Relaxed point defects in NdTiSbO6 (P-1)

Each is one defect in a periodic cell, named by the atoms that it adds and removes. Nearby atoms may have rearranged, and its site needn't be the most stable one. Unless it was free, the lattice is the bulk crystal's, which may come from another functional.

One interstitial H atom (HNd12O72Sb12Ti12, charge -1), loosely relaxed in r2SCAN:
109
Lattice="-7.7292 -4.5157 -5.0765 -7.9519 4.5089 5.0843 -4.8239 8.8794 -10.1825" pbc="T T T"
Nd -12.693 4.925 -12.733
O -10.87 4.425 -11.255
O -14.006 6.276 -11.287
O -8.766 6.309 -11.279
O -16.601 7.062 -11.302
O -11.352 7.067 -11.289
O -11.012 1.522 -11.238
Sb -10.084 3.018 -10.223
Ti -15.542 6.069 -10.123
Ti -10.29 6.097 -10.095
Ti -12.931 7.442 -10.013
Ti -18.16 7.469 -10.017
Ti -7.716 7.511 -10.011
O -9.121 1.597 -9.137
O -9.45 4.462 -9.079
O -17.226 6.025 -9.084
O -11.971 6.008 -9.068
O -14.595 7.359 -9.066
O -9.382 7.41 -9.057
O -17.228 8.832 -9.109
O -12.014 8.808 -9.089
O -6.768 8.874 -9.104
O -11.686 2.718 -9.031
O -14.811 4.466 -9.028
O -6.771 6.13 -9.018
Nd -12.883 4.415 -7.732
Nd -7.535 4.437 -7.738
Nd -15.463 9.436 -7.661
Nd -10.24 9.475 -7.616
Nd -10.131 -0.109 -7.525
H -10.342 6.02 -7.127
O -8.441 -2.996 -6.206
O -8.247 -0.106 -6.195
O -5.988 1.625 -6.197
O -8.628 2.698 -6.156
O -16.108 4.406 -6.219
O -5.649 4.437 -6.159
O -13.756 6.119 -6.209
O -16.37 7.338 -6.227
O -8.35 8.919 -6.205
O -11.548 10.836 -6.175
O -14.086 11.662 -6.171
O -11.215 1.465 -6.097
O -13.814 2.705 -6.124
O -11.137 4.177 -6.134
O -8.257 5.948 -6.104
O -5.846 7.409 -6.134
O -11.184 7.808 -6.055
O -13.759 9.012 -6.073
Sb -10.25 5.976 -5.464
Ti -7.484 -1.729 -5.161
Sb -15.432 5.953 -5.165
Sb -15.47 2.885 -5.057
Sb -4.964 5.972 -5.1
Sb -7.59 7.514 -5.127
Sb -12.856 7.621 -5.108
Sb -12.897 1.273 -5.008
Sb -7.639 1.336 -5.042
Sb -10.281 2.857 -5.015
Sb -5.006 2.904 -5.049
Ti -13.067 10.667 -4.971
O -11.846 6.141 -4.192
O -9.607 4.477 -4.114
O -9.29 7.186 -4.118
O -6.448 -2.724 -3.974
O -9.025 -1.875 -3.985
O -12.159 -0.136 -3.952
O -6.851 -0.062 -4.004
O -14.586 1.505 -3.952
O -4.082 1.525 -3.972
O -6.7 2.819 -4.021
O -14.785 4.426 -4.016
O -4.316 4.425 -3.979
O -14.47 7.189 -3.965
O -12.081 11.95 -3.952
O -9.29 1.532 -3.92
O -11.953 2.7 -3.926
O -6.561 6.188 -3.941
O -12.38 9.04 -3.84
Nd -10.334 8.888 -2.734
Nd -10.317 -0.578 -2.487
Nd -5.088 -0.565 -2.483
Nd -12.832 4.43 -2.505
Nd -7.727 4.402 -2.506
O -8.526 0.028 -1.056
O -13.743 0.062 -1.066
O -3.305 0.082 -1.065
O -11.157 1.48 -1.103
O -5.952 1.46 -1.107
O -8.549 2.824 -1.098
O -3.345 2.849 -1.111
O -13.755 2.866 -1.115
O -10.968 4.398 -1.132
O -5.838 4.381 -1.095
O -8.729 6.13 -1.132
O -11.323 7.224 -1.084
Ti -12.827 1.433 -0.15
Ti -7.603 1.393 -0.131
Ti -2.374 1.447 -0.142
Ti -10.211 2.76 -0.061
Ti -5.006 2.753 -0.065
Sb -10.36 5.828 0.036
O -9.435 7.32 1.046
O -9.188 1.764 1.129
O -3.944 1.785 1.111
O -11.755 2.611 1.107
O -6.541 2.564 1.123
O -9.589 4.432 1.082
Nd -7.798 3.949 2.595

One interstitial H atom (HNd12O72Sb12Ti12, atomic moments summing to 0.6 μB), loosely relaxed in r2SCAN:
109
Lattice="-7.7292 -4.5157 -5.0765 -7.9519 4.5089 5.0843 -4.8239 8.8794 -10.1825" pbc="T T T"
Nd -12.709 4.914 -12.745
O -10.9 4.432 -11.268
O -13.996 6.283 -11.299
O -8.749 6.269 -11.286
O -16.568 7.086 -11.293
O -11.319 7.101 -11.299
O -11.088 1.551 -11.232
Sb -10.142 3.023 -10.225
Ti -15.515 6.099 -10.113
Ti -10.276 6.105 -10.124
Ti -18.136 7.452 -10.026
Ti -12.915 7.463 -10.047
Ti -7.666 7.475 -10.049
O -9.199 1.597 -9.115
O -11.784 2.758 -9.056
O -9.474 4.444 -9.094
O -17.177 6.042 -9.069
O -12.005 6.001 -9.143
O -6.73 6.064 -9.066
O -14.57 7.381 -9.065
O -9.339 7.431 -9.103
O -17.219 8.818 -9.098
O -11.992 8.813 -9.1
O -6.758 8.838 -9.113
O -14.742 4.468 -9.044
H -10.417 6.098 -7.79
Nd -12.85 4.491 -7.709
Nd -7.621 4.51 -7.711
Nd -15.43 9.409 -7.669
Nd -10.203 9.442 -7.668
Nd -10.145 -0.138 -7.525
O -8.442 -3.007 -6.197
O -8.26 -0.1 -6.188
O -11.201 1.597 -6.17
O -5.974 1.606 -6.185
O -16.126 4.408 -6.183
O -5.684 4.427 -6.175
O -16.423 7.299 -6.223
O -5.976 7.331 -6.193
O -11.195 7.362 -6.152
O -8.412 8.942 -6.166
O -11.484 10.779 -6.191
O -14.049 11.61 -6.206
O -13.799 2.742 -6.131
O -8.581 2.75 -6.129
O -10.925 4.411 -6.145
O -13.795 6.067 -6.135
O -8.567 6.056 -6.112
O -13.649 8.945 -6.149
Ti -7.493 -1.742 -5.136
Sb -5.003 2.907 -5.053
Sb -15.49 5.957 -5.107
Sb -10.266 5.967 -5.085
Sb -5.038 5.973 -5.1
Sb -12.881 7.548 -5.095
Sb -7.647 7.547 -5.107
Sb -12.854 1.32 -5.026
Sb -7.624 1.326 -5.034
Sb -15.459 2.891 -5.048
Sb -10.232 2.895 -5.031
Ti -13.012 10.614 -5.015
O -6.457 -2.748 -3.959
O -9.027 -1.906 -3.97
O -12.095 -0.088 -3.982
O -6.855 -0.079 -3.995
O -4.073 1.544 -3.958
O -11.92 2.785 -3.993
O -6.69 2.801 -4.013
O -14.819 4.439 -3.973
O -9.595 4.445 -3.955
O -4.362 4.452 -3.974
O -11.925 6.123 -4
O -6.684 6.133 -3.999
O -14.534 7.259 -3.962
O -9.294 7.267 -3.955
O -12.061 11.886 -3.967
O -14.529 1.533 -3.949
O -9.294 1.536 -3.945
O -12.258 8.982 -3.944
Nd -10.346 9.016 -2.634
Nd -10.3 -0.56 -2.489
Nd -5.064 -0.547 -2.495
Nd -12.878 4.362 -2.438
Nd -7.647 4.361 -2.441
O -13.741 0.038 -1.057
O -8.507 0.049 -1.071
O -3.268 0.057 -1.084
O -11.169 1.491 -1.103
O -5.943 1.5 -1.11
O -13.781 2.817 -1.089
O -8.555 2.822 -1.083
O -3.333 2.834 -1.099
O -10.992 4.403 -1.098
O -5.763 4.408 -1.1
O -8.7 6.106 -1.101
O -11.298 7.259 -1.054
Ti -12.828 1.405 -0.126
Ti -7.597 1.412 -0.124
Ti -2.369 1.425 -0.141
Ti -4.992 2.77 -0.06
Ti -10.223 2.763 -0.049
Sb -10.351 5.833 0.048
O -9.178 1.762 1.128
O -3.945 1.775 1.119
O -11.755 2.593 1.121
O -6.523 2.59 1.123
O -9.589 4.429 1.094
O -9.417 7.31 1.068
Nd -7.795 3.959 2.589
